Relaxed structures: Pn-3m Cu2O(110) on F-43m CdS(110)

1 cell of Cu2O(110) on 1 of CdS(110), with [001] along [1-10]; the film is strained by −2.2% and −2.2% in the plane and +3.8% along its normal. The learned potential PET-MAD placed the film on the substrate, for up to three pairs of terminations. DFT then relaxed up to 6 Å on each side of the interface, with the rest of the substrate held and the rest of the film rigid, and the same atoms of each slab alone.

The strained slab of Pn-3m Cu2O(110) alone (32 Cu and 16 O atoms), relaxed in r2SCAN+rVV10:
48
Lattice="4.1451 0 0 0 5.862 0 0 0 38.4" pbc="T T F"
Cu 1.591 2.26 7.62
O 3.979 2.26 8.229
O 1.886 5.191 8.38
Cu 3.07 0.68 8.506
Cu 3.069 3.84 8.506
Cu 0.632 2.26 9.949
Cu 0.885 5.192 9.901
Cu 2.874 0.804 11.423
O 1.752 2.261 11.424
Cu 2.875 3.719 11.423
O 3.975 5.192 11.422
Cu 0.791 2.259 12.979
Cu 0.79 5.191 12.978
Cu 2.865 0.791 14.534
O 3.959 2.26 14.534
Cu 2.865 3.728 14.533
O 1.767 5.191 14.534
Cu 0.79 2.26 16.089
Cu 0.791 5.19 16.09
Cu 2.865 0.797 17.643
O 1.767 2.26 17.644
Cu 2.865 3.723 17.645
O 3.959 5.191 17.644
Cu 0.791 2.259 19.2
Cu 0.79 5.191 19.2
Cu 2.865 0.791 20.755
O 3.959 2.26 20.755
Cu 2.865 3.728 20.754
O 1.767 5.191 20.755
Cu 0.79 2.26 22.31
Cu 0.791 5.19 22.311
Cu 2.865 0.797 23.864
O 1.767 2.26 23.866
Cu 2.865 3.723 23.866
O 3.959 5.191 23.866
Cu 0.791 2.259 25.421
Cu 0.79 5.191 25.421
Cu 2.897 0.785 26.968
O 3.982 2.266 26.979
Cu 2.896 3.744 26.963
O 1.774 5.197 26.954
Cu 0.658 5.189 28.423
Cu 0.856 2.262 28.525
Cu 3.052 0.907 29.886
Cu 3.053 3.614 29.894
O 1.873 2.261 30.032
O 3.985 5.192 30.11
Cu 1.579 5.197 30.808
